Relaxed point defects in SbCsLa2Te2 (P-3m1)

Each is one defect in a periodic cell, named by the atoms that it adds and removes. Nearby atoms may have rearranged, and its site needn't be the most stable one. Unless it was free, the lattice is the bulk crystal's, which may come from another functional.

La in place of one Te atom (Cs9La19Sb9Te17, charge +2, atomic moments summing to 1.2 μB), loosely relaxed in r2SCAN+rVV10:
54
Lattice="-14.0405 0 0 -7.0203 -12.1594 0 -7.0203 4.0531 12.6651" pbc="T T T"
Sb -11.734 -12.115 0.024
Sb -7.096 -12.14 0.007
Sb -9.352 -8.108 0.048
Sb -4.736 -8.051 0.01
Sb -7.073 -4.048 0.027
Sb -2.37 -4.034 0.025
Sb -9.444 0.056 0.171
La -16.247 -9.145 1.66
La -11.906 -1.616 1.673
La -6.921 -1.407 1.849
La -11.704 -9.421 1.908
La -7.045 -9.44 1.879
La -14.082 -5.382 1.923
La -9.387 -5.406 1.921
La -4.711 -5.377 1.917
La -2.385 -1.329 1.92
La -10.165 0.497 3.293
Te -14.147 -10.809 3.68
Te -9.354 -10.77 3.667
Te -7.048 -6.773 3.663
Te -16.425 -6.71 3.694
Te -11.731 -6.728 3.671
Te -14.105 -2.683 3.69
Te -4.71 -2.685 3.704
Te -9.436 -2.585 3.684
Cs -18.757 -8.126 6.331
Cs -7.085 -4.065 6.342
Cs -14.031 0.053 6.329
Cs -4.688 0.057 6.348
Cs -14.069 -8.069 6.367
Cs -9.413 -8.078 6.374
Cs -16.411 -4.034 6.373
Cs -11.749 -4.039 6.368
Cs -9.26 -0.052 6.645
Te -18.768 -5.427 9.011
Te -16.372 -1.295 9.011
Te -23.443 -5.385 9.071
Te -14.072 -5.385 9.05
Te -21.035 -1.368 9.058
Te -11.748 -1.323 9.052
Te -18.759 2.728 9.073
Te -14.082 2.728 9.069
Te -9.408 2.732 9.051
La -18.662 -2.729 10.717
La -25.793 -6.724 10.822
La -21.087 -6.734 10.784
La -16.412 -6.732 10.78
La -23.436 -2.657 10.78
La -14.071 -2.683 10.78
La -21.118 1.357 10.776
La -16.41 1.367 10.785
La -11.733 1.371 10.814
Sb -20.974 -3.964 12.615
Sb -18.754 -0.105 12.616

La in place of one Te atom (Cs9La19Sb9Te17, charge +4, atomic moments summing to 0.5 μB), relaxed in r2SCAN+rVV10:
54
Lattice="-14.0405 0 0 -7.0203 -12.1594 0 -7.0203 4.0531 12.6651" pbc="T T T"
Sb -16.373 -4.062 0.084
Sb -7.034 -4.062 0.081
Sb -4.682 0.016 0.077
Sb -16.494 -12.078 0.197
Sb -18.705 -8.246 0.201
Sb -13.935 0.062 0.199
La -7.498 -9.172 1.708
La -11.692 -1.899 1.719
La -15.888 -9.175 1.76
La -11.689 -9.465 1.975
La -14.049 -5.386 1.983
La -9.35 -5.396 1.982
La -4.681 -5.388 1.982
La -7.004 -1.356 1.978
La -2.341 -1.349 1.965
La -18.745 -10.823 2.076
Te -14.075 -10.797 3.726
Te -9.28 -10.791 3.72
Te -16.4 -6.803 3.734
Te -7.004 -6.807 3.72
Te -11.702 -6.75 3.685
Te -9.389 -2.665 3.717
Te -4.672 -2.694 3.711
Te -13.986 -2.628 3.725
Cs -23.434 -8.083 6.416
Cs -18.725 -8.133 6.414
Cs -14.006 -8.086 6.428
Cs -21.079 -4.058 6.361
Cs -16.353 -4.055 6.366
Cs -11.696 -4.083 6.416
Cs -18.712 0.024 6.37
Cs -14.02 0.018 6.424
Cs -9.382 0.015 6.405
Te -18.73 -5.478 9.009
Te -21.136 -1.314 9.012
Te -16.315 -1.311 9.014
Te -23.365 -5.381 9.102
Te -14.074 -5.38 9.103
Te -11.699 -1.352 9.1
Te -18.719 2.654 9.108
Te -14.047 2.696 9.097
Te -9.358 2.701 9.108
La -18.724 -2.697 10.527
La -25.74 -6.754 10.679
La -21.028 -6.777 10.793
La -16.415 -6.761 10.801
La -23.395 -2.662 10.803
La -14.043 -2.661 10.799
La -21.087 1.327 10.811
La -16.346 1.327 10.802
La -11.702 1.352 10.873
Sb -20.877 -3.945 12.582
Sb -16.58 -3.933 12.562
Sb -18.722 -0.226 12.574

La in place of one Te atom (Cs9La19Sb9Te17, charge -2, atomic moments summing to 0.4 μB), loosely relaxed in r2SCAN+rVV10:
54
Lattice="-14.0405 0 0 -7.0203 -12.1594 0 -7.0203 4.0531 12.6651" pbc="T T T"
Sb -11.711 -12.15 0.024
Sb -13.989 -8.079 0.021
Sb -16.375 -4.059 0.019
Sb -7.041 -4.056 0.028
Sb -11.705 -4.042 0.048
Sb -9.334 -8.126 0.059
La -16.387 -9.423 1.629
La -6.847 -9.563 1.748
La -11.74 -1.253 1.73
La -11.685 -9.468 1.923
La -14.046 -5.398 1.916
La -9.346 -5.412 1.934
La -4.687 -5.434 1.882
La -7.062 -1.328 1.893
La -2.322 -1.337 1.891
La -18.586 -10.719 3.403
Te -6.984 -6.821 3.648
Te -4.698 -2.699 3.641
Te -9.413 -2.644 3.647
Te -14.147 -10.8 3.659
Te -9.299 -10.82 3.664
Te -16.437 -6.829 3.658
Te -11.705 -6.753 3.703
Te -14.032 -2.658 3.668
Cs -23.369 -8.131 6.333
Cs -14.075 -8.123 6.34
Cs -16.388 -4.051 6.314
Cs -7.036 -4.067 6.304
Cs -11.711 -4.013 6.341
Cs -4.683 0.02 6.298
Cs -18.74 -7.994 6.448
Cs -9.298 -0.066 6.438
Cs -14.104 -0.034 6.405
Te -23.39 -5.399 8.99
Te -18.725 -5.359 9.027
Te -14.058 -5.4 8.997
Te -21.002 -1.382 9.008
Te -16.4 -1.358 9.014
Te -11.708 -1.333 9.032
Te -18.725 2.691 8.995
Te -14.034 2.699 9.037
Te -9.387 2.691 9.021
La -25.745 -6.749 10.791
La -21.066 -6.738 10.808
La -16.383 -6.747 10.814
La -23.388 -2.7 10.793
La -14.058 -2.716 10.815
La -21.063 1.34 10.794
La -16.404 1.349 10.808
La -11.715 1.349 10.818
La -18.689 -2.693 10.859
Sb -11.689 -3.977 12.543
Sb -23.37 -8.124 12.58
Sb -7.09 4 12.55

La in place of one Sb atom (Cs9La19Sb8Te18, charge +2), loosely relaxed in r2SCAN+rVV10:
54
Lattice="-14.0405 0 0 -7.0203 -12.1594 0 -7.0203 4.0531 12.6651" pbc="T T T"
Sb -9.482 -8.122 0.019
Sb -11.768 -4.142 0.009
Sb -7.083 -4.093 0.031
Sb -2.403 -4.071 0.041
Sb -4.736 -0.049 0.038
La -2.256 -1.299 1.825
La -16.437 -9.487 1.873
La -11.82 -9.483 1.921
La -14.119 -5.49 1.92
La -9.427 -5.444 1.884
La -4.722 -5.398 1.899
La -7.037 -1.391 1.895
La -7.292 -9.192 2.095
La -11.588 -1.72 2.095
Te -19.004 -10.973 3.251
Te -4.539 -2.62 3.513
Te -14.158 -10.865 3.678
Te -9.458 -10.82 3.685
Te -16.482 -6.821 3.678
Te -11.765 -6.79 3.682
Te -14.096 -2.768 3.675
Te -7.064 -6.619 3.774
Te -9.252 -2.817 3.779
Cs -20.612 -3.8 6.231
Cs -18.784 -8.241 6.336
Cs -14.079 -0.025 6.318
Cs -9.517 0.009 6.337
Cs -14.105 -8.148 6.389
Cs -9.438 -8.105 6.383
Cs -16.284 -4.142 6.388
Cs -11.731 -4.112 6.379
Cs -4.719 0.092 6.385
Te -22.814 -5.066 8.65
Te -18.684 -5.454 8.998
Te -16.438 -1.393 8.998
Te -11.785 -1.423 9.043
Te -21.084 -1.302 9
Te -14.132 2.653 9.039
Te -9.394 2.682 9.105
Te -18.883 2.887 9.345
Te -13.965 -5.652 9.352
La -25.004 -6.327 10.227
La -21.007 -6.791 10.773
La -16.563 -6.769 10.839
La -18.767 -2.733 10.764
La -14.123 -2.739 10.824
La -23.405 -2.637 10.783
La -21.16 1.198 10.831
La -16.447 1.294 10.821
La -11.774 1.303 10.788
La -26.843 -7.392 12.136
Sb -23.552 -8.111 12.615
Sb -11.78 -4.188 12.615
Sb -21.14 -4.101 12.655

La in place of one Sb atom (Cs9La19Sb8Te18, charge +4, atomic moments summing to 0.7 μB), relaxed in r2SCAN+rVV10:
54
Lattice="-14.0405 0 0 -7.0203 -12.1594 0 -7.0203 4.0531 12.6651" pbc="T T T"
Sb -9.277 -8.264 0.045
Sb -7.018 -4.165 0.025
Sb -18.796 -8.253 0.051
La -7.029 -10.678 0.409
La -16.358 -9.543 1.862
La -11.717 -9.548 1.865
La -14.041 -5.498 1.887
La -9.425 -5.367 1.89
La -4.606 -5.372 1.882
La -11.56 -1.55 1.87
La -2.472 -1.55 1.872
La -7.016 -1.425 1.918
La -7.018 -8.552 2.482
Te -19.015 -10.859 3.263
Te -9.064 -10.857 3.282
Te -14.034 -2.704 3.511
Te -16.401 -6.859 3.623
Te -11.674 -6.859 3.614
Te -14.039 -10.882 3.661
Te -9.395 -2.716 3.687
Te -4.639 -2.719 3.688
Te -7.016 -6.078 4.056
Cs -23.384 -8.204 6.312
Cs -18.732 -8.2 6.314
Cs -16.251 -4.191 6.331
Cs -11.821 -4.191 6.329
Cs -14.036 -0.085 6.283
Cs -18.592 0.04 6.296
Cs -9.489 0.052 6.296
Cs -14.034 -8.146 6.354
Cs -7.014 -3.512 6.439
Te -23.22 -5.335 8.833
Te -18.908 -5.329 8.829
Te -16.359 -1.49 8.999
Te -11.713 -1.487 8.993
Te -18.693 2.618 9.019
Te -14.039 2.623 8.99
Te -9.378 2.622 9.017
Te -21.064 -1.224 9.134
Te -14.042 -5.811 9.531
La -25.279 -6.822 10.53
La -16.849 -6.817 10.523
La -21.057 -6.828 10.741
La -16.337 1.228 10.73
La -11.737 1.232 10.73
La -14.032 -2.767 10.781
La -23.372 -2.737 10.755
La -18.741 -2.733 10.759
La -21.057 1.37 10.789
Sb -21.056 -4.132 12.635
Sb -23.385 -0.064 12.632
Sb -18.732 -0.063 12.631
Sb -16.329 3.943 12.649
Sb -11.741 3.945 12.646

La in place of one Sb atom (Cs9La19Sb8Te18, charge +6), relaxed in r2SCAN+rVV10:
54
Lattice="-14.0405 0 0 -7.0203 -12.1594 0 -7.0203 4.0531 12.6651" pbc="T T T"
Sb -14.04 -8.299 0.023
Sb -16.362 -4.182 0.018
Sb -11.732 -4.184 0.025
Sb -9.246 -0.12 0.048
Sb -4.779 -0.116 0.04
Sb -7.018 -4.12 0.126
Te -14.005 -0.977 0.068
Sb -18.775 -8.167 0.212
Sb -9.309 -8.146 0.209
La -7.051 -10.255 0.4
La -14.042 -5.714 1.774
La -11.407 -1.484 1.787
La -2.596 -1.474 1.772
La -16.35 -9.561 1.979
La -11.715 -9.556 1.975
La -9.464 -5.329 1.972
La -4.576 -5.326 1.975
La -7.01 -1.459 2.069
La -6.968 -8.514 2.775
Te -19.028 -10.911 3.335
Te -9.017 -10.885 3.308
Te -14.027 -10.893 3.75
Te -16.352 -6.825 3.689
Te -11.742 -6.826 3.676
Te -9.464 -2.721 3.821
Te -4.541 -2.714 3.814
Te -7.042 -5.985 4.126
Cs -23.421 -8.22 6.378
Cs -18.716 -8.209 6.383
Cs -14.039 -8.164 6.431
Cs -14.035 -0.122 6.383
Cs -18.595 -0.001 6.359
Cs -9.475 0 6.353
Cs -16.283 -4.264 6.494
Cs -11.791 -4.26 6.484
Cs -7.002 -3.664 6.503
Te -23.331 -5.464 8.952
Te -18.807 -5.451 8.952
Te -11.708 -1.526 9.049
Te -18.67 2.555 9.025
Te -14.049 2.57 9.02
Te -9.419 2.554 9.009
Te -21.066 -1.625 9.142
Te -16.366 -1.524 9.051
Te -14.045 -5.714 9.608
La -21.068 1.032 10.521
La -25.379 -6.97 10.645
La -16.757 -6.972 10.621
La -21.062 -6.885 10.731
La -23.438 -2.838 10.83
La -18.68 -2.826 10.835
La -16.328 1.175 10.773
La -11.758 1.18 10.769
La -14.036 -2.686 10.879

La in place of one Sb atom (Cs9La19Sb8Te18, charge -2), relaxed in r2SCAN+rVV10:
54
Lattice="-14.0405 0 0 -7.0203 -12.1594 0 -7.0203 4.0531 12.6651" pbc="T T T"
La -7.02 -12.151 0.003
Sb -14.035 -8.11 0.022
Sb -9.359 -8.094 0.006
Sb -16.373 -4.047 0.003
Sb -4.677 -0.002 0.009
La -9.365 -5.401 1.848
La -4.675 -5.411 1.844
La -7.029 -1.345 1.843
La -16.412 -9.469 1.882
La -11.669 -9.473 1.885
La -7.023 -9.441 1.926
La -14.037 -5.375 1.878
La -2.37 -1.367 1.936
La -11.722 -1.339 1.886
Te -14.046 -10.813 3.644
Te -9.386 -2.674 3.635
Te -4.697 -2.706 3.649
Te -18.691 -10.789 3.721
Te -9.386 -10.799 3.726
Te -7.014 -6.751 3.654
Te -16.387 -6.747 3.651
Te -11.692 -6.744 3.652
Te -14.044 -2.735 3.713
Cs -23.381 -8.084 6.333
Cs -18.721 -8.097 6.334
Cs -14.038 -8.109 6.324
Cs -21.055 -4.054 6.334
Cs -16.384 -4.058 6.333
Cs -11.692 -4.049 6.329
Cs -14.036 0.001 6.34
Cs -9.35 -0.01 6.332
Cs -4.697 -0.025 6.331
Te -14.029 -5.369 8.948
Te -18.691 2.685 8.938
Te -9.387 2.678 8.947
Te -23.381 -5.398 9.015
Te -18.685 -5.436 9.035
Te -21.06 -1.357 9.007
Te -16.386 -1.364 9.014
Te -11.687 -1.358 9.014
Te -14.032 2.704 9.017
La -25.709 -6.741 10.724
La -21.056 1.332 10.736
La -21.046 -6.764 10.818
La -16.343 -6.769 10.786
La -23.398 -2.696 10.821
La -18.712 -2.71 10.819
La -14.038 -2.732 10.784
La -16.406 1.365 10.778
La -11.672 1.362 10.783
Sb -14.043 -0.001 12.644
Sb -23.4 -8.104 12.654
Sb -11.704 -4.059 12.658
Sb -18.717 -0.01 12.658

La in place of one Sb atom (Cs9La19Sb8Te18, charge +3, atomic moments summing to 0.4 μB), relaxed in r2SCAN+rVV10:
54
Lattice="-14.0405 0 0 -7.0203 -12.1594 0 -7.0203 4.0531 12.6651" pbc="T T T"
Sb -9.469 -8.134 0.017
Sb -11.774 -4.132 0.016
Sb -7.089 -4.097 0.029
Sb -2.409 -4.076 0.04
Sb -4.737 -0.051 0.038
La -2.276 -1.311 1.845
La -16.433 -9.489 1.88
La -11.815 -9.487 1.933
La -14.119 -5.486 1.929
La -9.429 -5.448 1.905
La -4.724 -5.406 1.908
La -7.042 -1.39 1.905
La -7.284 -9.167 2.126
La -11.577 -1.724 2.127
Te -18.983 -10.959 3.272
Te -4.551 -2.628 3.507
Te -14.153 -10.862 3.672
Te -9.446 -10.826 3.678
Te -16.477 -6.825 3.671
Te -11.769 -6.792 3.678
Te -14.101 -2.763 3.674
Te -7.061 -6.595 3.8
Te -9.234 -2.824 3.794
Cs -20.593 -3.782 6.217
Cs -18.786 -8.27 6.327
Cs -14.067 -0.014 6.324
Cs -9.538 0.025 6.325
Cs -14.121 -8.159 6.375
Cs -9.441 -8.128 6.354
Cs -16.272 -4.145 6.382
Cs -11.749 -4.109 6.351
Cs -4.712 0.108 6.374
Te -22.788 -5.056 8.632
Te -18.694 -5.453 8.992
Te -16.429 -1.384 9.008
Te -11.78 -1.432 9.044
Te -21.093 -1.304 8.993
Te -14.144 2.666 9.048
Te -9.406 2.671 9.092
Te -13.949 -5.682 9.359
Te -18.907 2.916 9.353
La -24.964 -6.308 10.179
La -20.983 -6.791 10.781
La -16.584 -6.792 10.819
La -18.773 -2.732 10.757
La -14.119 -2.746 10.81
La -23.395 -2.62 10.788
La -21.19 1.193 10.821
La -16.453 1.3 10.81
La -11.782 1.3 10.778
La -26.858 -7.405 12.193
Sb -23.565 -8.102 12.612
Sb -11.777 -4.203 12.611
Sb -21.136 -4.098 12.653

La in place of one Sb atom (Cs9La19Sb8Te18, charge +5, atomic moments summing to 0.3 μB), loosely relaxed in r2SCAN+rVV10:
54
Lattice="-14.0405 0 0 -7.0203 -12.1594 0 -7.0203 4.0531 12.6651" pbc="T T T"
Sb -7.019 -4.166 0.019
Sb -18.836 -8.282 0.063
Sb -9.237 -8.297 0.056
La -7.035 -10.724 0.374
La -11.723 -9.553 1.875
La -16.351 -9.545 1.873
La -14.036 -5.52 1.898
La -4.605 -5.354 1.88
La -9.424 -5.344 1.886
La -11.574 -1.581 1.907
La -2.456 -1.579 1.902
La -7.017 -1.417 1.892
La -7.017 -8.521 2.502
Te -19.066 -10.864 3.19
Te -9.017 -10.86 3.216
Te -14.037 -2.735 3.537
Te -16.42 -6.865 3.617
Te -11.646 -6.869 3.608
Te -14.039 -10.896 3.658
Te -9.374 -2.695 3.687
Te -4.658 -2.694 3.684
Te -7.014 -6.06 4.061
Cs -23.372 -8.19 6.307
Cs -18.745 -8.183 6.304
Cs -14.033 -8.149 6.333
Cs -16.292 -4.179 6.32
Cs -11.785 -4.182 6.317
Cs -14.036 -0.085 6.291
Cs -18.615 0.037 6.313
Cs -9.465 0.043 6.306
Cs -7.021 -3.493 6.422
Te -23.199 -5.33 8.847
Te -18.926 -5.327 8.845
Te -16.379 -1.496 9.001
Te -11.691 -1.504 8.999
Te -18.71 2.645 9.049
Te -14.039 2.625 9.005
Te -9.368 2.643 9.038
Te -21.063 -1.249 9.151
Te -14.038 -5.816 9.528
La -25.271 -6.775 10.496
La -16.849 -6.779 10.488
La -16.347 1.227 10.727
La -11.73 1.224 10.723
La -21.059 -6.845 10.763
La -14.034 -2.752 10.759
La -23.371 -2.733 10.78
La -18.739 -2.729 10.78
La -21.061 1.35 10.789
Sb -21.054 -4.148 12.64
Sb -23.379 -0.062 12.641
Sb -18.741 -0.059 12.638
Sb -16.392 3.949 12.646
Sb -11.68 3.948 12.641

La in place of one Sb atom (Cs9La19Sb8Te18, charge -1, atomic moments summing to 1.5 μB), relaxed in r2SCAN+rVV10:
54
Lattice="-14.0405 0 0 -7.0203 -12.1594 0 -7.0203 4.0531 12.6651" pbc="T T T"
La -21.059 -12.138 0.025
Sb -14.039 -8.107 0.014
Sb -16.375 -4.052 0.005
Sb -4.689 0 0.004
La -4.664 -5.412 1.845
La -16.391 -9.462 1.882
La -11.687 -9.466 1.886
La -14.041 -5.395 1.882
La -9.345 -5.402 1.86
La -11.58 -1.41 1.939
La -7.015 -1.348 1.852
La -7.007 -9.306 1.962
La -2.469 -1.427 1.955
Te -9.346 -10.818 3.649
Te -14.044 -2.681 3.645
Te -18.736 -10.816 3.658
Te -14.047 -10.812 3.65
Te -16.387 -6.749 3.658
Te -11.69 -6.74 3.651
Te -7.007 -6.684 3.708
Te -9.309 -2.719 3.69
Te -4.719 -2.727 3.682
Cs -23.394 -8.108 6.33
Cs -18.703 -8.134 6.332
Cs -14.029 -8.108 6.326
Cs -16.354 -4.061 6.337
Cs -21.058 -4.048 6.34
Cs -11.722 -4.047 6.329
Cs -14.045 0.001 6.34
Cs -9.373 0.026 6.333
Cs -4.681 0 6.334
Te -23.36 -5.386 8.985
Te -18.763 -5.391 8.978
Te -14.031 -5.424 9.015
Te -21.066 -1.408 8.967
Te -16.386 -1.367 9.013
Te -11.688 -1.358 9.004
Te -18.724 2.705 9.006
Te -14.03 2.702 9.015
Te -9.352 2.698 8.988
La -25.616 -6.691 10.709
La -16.487 -6.717 10.717
La -21.074 1.231 10.715
La -21.061 -6.761 10.811
La -23.408 -2.697 10.816
La -18.731 -2.706 10.801
La -14.034 -2.714 10.779
La -16.39 1.356 10.778
La -11.684 1.354 10.781
Sb -14.034 -0.003 12.65
Sb -16.377 -4.054 12.662
Sb -11.701 -4.058 12.657
Sb -18.719 -0.007 12.664
Sb -16.366 4.052 12.66

Sb in place of one Te atom (Cs20La40Sb21Te39, charge -1), relaxed in r2SCAN+rVV10:
120
Lattice="-11.7004 -4.0531 -12.6651 11.7004 -4.0531 -12.6651 -2.3401 -12.1594 12.6651" pbc="T T T"
Te -0.03 -10.834 -21.671
Cs 0.01 -8.101 -19.018
Te 0.002 -13.51 -16.324
Te -2.337 -9.458 -16.316
Te 2.34 -9.459 -16.315
Te -4.677 -5.406 -16.322
Te 0 -5.406 -16.315
Te 4.679 -5.407 -16.314
La 0.002 -10.814 -14.553
La -2.341 -6.754 -14.553
La 2.34 -6.757 -14.556
La 7.023 -6.755 -14.553
La -2.333 -14.871 -14.537
La -4.675 -10.808 -14.548
La -7.025 -6.748 -14.537
Sb -4.68 -16.21 -12.662
Sb 0 -16.196 -12.67
Sb -2.34 -12.155 -12.664
Sb 2.339 -12.155 -12.662
Sb -4.676 -8.106 -12.665
Sb 0 -8.104 -12.663
Sb 4.68 -8.104 -12.663
Sb -7.006 -4.062 -12.671
Sb -2.336 -4.053 -12.664
Sb 7.016 -4.053 -12.663
Sb 11.685 -4.062 -12.672
La -4.679 -13.516 -10.779
La -0.004 -13.514 -10.771
La 4.675 -13.515 -10.778
La -2.345 -9.455 -10.777
La 2.339 -9.455 -10.776
La 7.022 -9.453 -10.776
La -7.026 -9.448 -10.78
La -4.686 -5.397 -10.772
La -0.004 -5.398 -10.776
La 4.681 -5.398 -10.775
La 9.366 -5.395 -10.771
La -2.299 -17.591 -10.72
La -9.363 -5.353 -10.721
Te -4.721 -18.922 -9.005
Sb 0 -18.913 -9.043
Te -7.026 -14.857 -9.004
Te -2.349 -14.824 -9.004
Te 2.349 -14.819 -9.006
Te -9.362 -10.805 -9.005
Te -4.681 -10.805 -9.011
Te 0 -10.795 -9.009
Te 4.684 -10.8 -9.01
Te -6.993 -6.777 -9.006
Te -2.332 -6.754 -9.008
Te 7.014 -6.752 -9.007
Te 2.338 -6.749 -9.007
Cs 0.001 -16.222 -6.354
Cs -7.026 -4.045 -6.353
Cs -4.665 -16.218 -6.335
Cs 4.664 -16.217 -6.334
Cs -7.019 -12.157 -6.329
Cs -2.34 -12.155 -6.329
Cs 2.34 -12.152 -6.326
Cs 7.02 -12.16 -6.329
Cs -9.358 -8.087 -6.336
Cs -4.677 -8.106 -6.327
Cs -0.002 -8.105 -6.328
Cs 4.681 -8.104 -6.327
Cs 9.354 -8.106 -6.327
Cs -2.336 -4.057 -6.326
Cs 7.017 -4.056 -6.327
Cs 2.338 -4.047 -6.326
Te -4.683 -13.519 -3.657
Te 0 -13.516 -3.65
Te 4.68 -13.516 -3.658
Te -7.025 -9.458 -3.658
Te 7.023 -9.456 -3.654
Te -4.686 -5.408 -3.65
Te -0.003 -5.407 -3.655
Te 4.685 -5.406 -3.653
Te -2.344 -1.354 -3.657
Te -9.365 -13.516 -3.65
Te -2.345 -9.46 -3.646
Te 2.346 -9.457 -3.64
Te 2.339 -1.349 -3.649
La -11.7 -14.864 -1.855
La -7.032 -14.863 -1.871
La -2.344 -14.865 -1.888
La 2.345 -14.865 -1.888
La 7.031 -14.861 -1.873
La -9.365 -10.82 -1.874
La -4.693 -10.818 -1.884
La 0.001 -10.812 -1.887
La 4.694 -10.817 -1.882
La -7.025 -6.76 -1.887
La -2.341 -6.752 -1.885
La 2.344 -6.745 -1.88
La 0.006 -2.697 -1.874
Sb 0 -16.21 0.002
Sb -7.019 -12.157 0.001
Sb -2.338 -12.156 -0.001
Sb 2.339 -12.156 0
Sb -4.68 -8.104 0
Sb -0.001 -8.109 -0.001
Sb 4.68 -8.106 -0.001
Sb -2.344 -4.052 0.002
Sb 2.34 -4.054 0.003
La -9.404 -13.535 1.948
La -4.688 -13.504 1.883
La 0 -13.504 1.888
La 4.689 -13.503 1.886
La -2.341 -9.452 1.889
La 2.342 -9.45 1.891
La 0.005 -5.394 1.885
Te -6.977 -14.866 3.657
Te -2.335 -14.852 3.655
Te 2.337 -14.854 3.656
Te -4.677 -10.803 3.659
Te 0.001 -10.802 3.659
Te -2.34 -6.753 3.657
Cs -2.341 -12.159 6.333
Cs 2.34 -12.159 6.335
Cs -0.001 -8.103 6.333
Te -2.336 -9.46 9.016
